Relaxed surfaces of Y2CO5 (Cmcm)

Miller indices refer to the conventional cell with roughly a = 3.8 Å, b = 6.6 Å, c = 15.2 Å. A slab's termination, or an adsorbate's site, needn't be the most stable one. Unless it was free, the lattice is the bulk crystal's, which may come from another functional.

A (110) slab (8 C, 40 O and 16 Y atoms), relaxed in r2SCAN:
64
Lattice="3.9014 0 0 0 15.0631 0 0 0 28.601" pbc="T T F"
O 2.339 2.626 7.567
O 2.339 4.906 7.567
C 1.842 3.766 7.89
O 0.771 3.766 8.616
Y 3.899 1.522 8.947
Y 3.899 6.01 8.947
O 0.006 8.192 8.913
O 0.006 14.403 8.913
O 1.448 11.297 9.646
Y 1.941 8.8 9.836
Y 1.941 13.794 9.836
O 1.959 1.005 9.977
O 1.959 6.526 9.977
C 0.478 11.297 10.493
O 0.019 10.166 10.909
O 0.019 12.428 10.909
O 0.032 2.634 11.037
O 0.032 4.898 11.037
C 3.398 3.766 11.327
O 2.29 3.766 11.936
O 1.899 8.389 12.072
O 1.899 14.206 12.072
Y 1.883 1.417 12.177
Y 1.883 6.114 12.177
Y 3.828 8.941 13.134
Y 3.828 13.653 13.134
O 3.829 0.87 13.233
O 3.829 6.661 13.233
O 3.335 11.297 13.332
C 2.238 11.297 13.969
O 1.921 2.629 14.326
O 1.921 4.902 14.326
O 1.715 10.161 14.275
O 1.715 12.434 14.275
C 1.398 3.766 14.632
O 0.301 3.766 15.269
O 3.708 8.402 15.368
O 3.708 14.193 15.368
Y 3.709 1.41 15.467
Y 3.709 6.122 15.467
Y 1.753 8.949 16.424
Y 1.753 13.646 16.424
O 1.737 0.857 16.529
O 1.737 6.674 16.529
O 1.346 11.297 16.665
C 0.238 11.297 17.274
O 3.604 10.165 17.564
O 3.604 12.43 17.564
O 3.617 2.635 17.692
O 3.617 4.897 17.692
C 3.158 3.766 18.108
O 1.677 8.537 18.624
O 1.677 14.058 18.624
Y 1.695 1.269 18.765
Y 1.695 6.263 18.765
O 2.188 3.766 18.955
O 3.63 0.66 19.688
O 3.63 6.872 19.688
Y 3.638 9.053 19.654
Y 3.638 13.541 19.654
O 2.865 11.297 19.985
C 1.794 11.297 20.711
O 1.297 10.158 21.034
O 1.297 12.437 21.034

A (100) slab (12 C, 60 O and 24 Y atoms), relaxed in r2SCAN:
96
Lattice="6.8336 0 0 0 15.0631 0 0 0 24.7159" pbc="T T F"
O 4.719 3.766 7
O 2.115 11.297 7
C 5.941 3.766 7.452
C 0.893 11.297 7.452
O 2.334 0.834 7.739
O 6.498 2.634 7.688
O 6.498 4.898 7.688
O 2.334 6.697 7.739
O 4.5 8.366 7.739
O 0.335 10.165 7.688
O 0.335 12.43 7.688
O 4.5 14.229 7.739
Y 4.463 1.339 7.831
Y 4.463 6.193 7.831
Y 2.371 8.87 7.831
Y 2.371 13.724 7.831
O 1.781 3.766 9.285
O 5.052 11.297 9.285
Y 1.07 1.449 9.448
Y 1.07 6.082 9.448
Y 5.764 8.981 9.448
Y 5.764 13.614 9.448
C 3.032 3.766 9.467
C 3.802 11.297 9.467
O 5.699 0.809 9.577
O 3.66 2.646 9.563
O 3.66 4.885 9.563
O 5.699 6.722 9.577
O 1.135 8.341 9.577
O 3.174 10.178 9.563
O 3.174 12.417 9.563
O 1.135 14.254 9.577
O 0.082 2.632 11.279
O 0.082 4.899 11.279
O 6.751 10.164 11.279
O 6.751 12.431 11.279
O 2.311 0.901 11.413
C 6.317 3.766 11.388
O 2.311 6.63 11.413
O 4.523 8.433 11.413
C 0.516 11.297 11.388
O 4.523 14.162 11.413
Y 4.552 1.388 11.461
Y 4.552 6.144 11.461
Y 2.281 8.919 11.461
Y 2.281 13.675 11.461
O 5.07 3.766 11.622
O 1.763 11.297 11.622
O 1.653 3.766 13.094
O 5.18 11.297 13.094
O 5.728 0.901 13.303
Y 1.135 1.388 13.255
C 2.9 3.766 13.328
Y 1.135 6.144 13.255
O 5.728 6.63 13.303
O 1.106 8.433 13.303
Y 5.698 8.919 13.255
C 3.933 11.297 13.328
Y 5.698 13.675 13.255
O 1.106 14.162 13.303
O 3.499 2.632 13.437
O 3.499 4.899 13.437
O 3.335 10.164 13.437
O 3.335 12.431 13.437
O 2.282 0.809 15.139
O 2.282 6.722 15.139
O 4.552 8.341 15.139
O 4.552 14.254 15.139
O 0.243 2.646 15.153
C 6.449 3.766 15.249
O 0.243 4.885 15.153
O 6.59 10.178 15.153
C 0.385 11.297 15.249
O 6.59 12.417 15.153
Y 4.487 1.449 15.268
Y 4.487 6.082 15.268
Y 2.347 8.981 15.268
Y 2.347 13.614 15.268
O 5.198 3.766 15.431
O 1.635 11.297 15.431
Y 1.046 1.339 16.885
Y 1.046 6.193 16.885
Y 5.787 8.87 16.885
Y 5.787 13.724 16.885
O 5.75 0.834 16.977
O 3.081 2.634 17.028
O 3.081 4.898 17.028
O 5.75 6.697 16.977
O 1.083 8.366 16.977
O 3.752 10.165 17.028
O 3.752 12.43 17.028
O 1.083 14.229 16.977
C 2.524 3.766 17.264
C 4.31 11.297 17.264
O 1.302 3.766 17.716
O 5.532 11.297 17.716
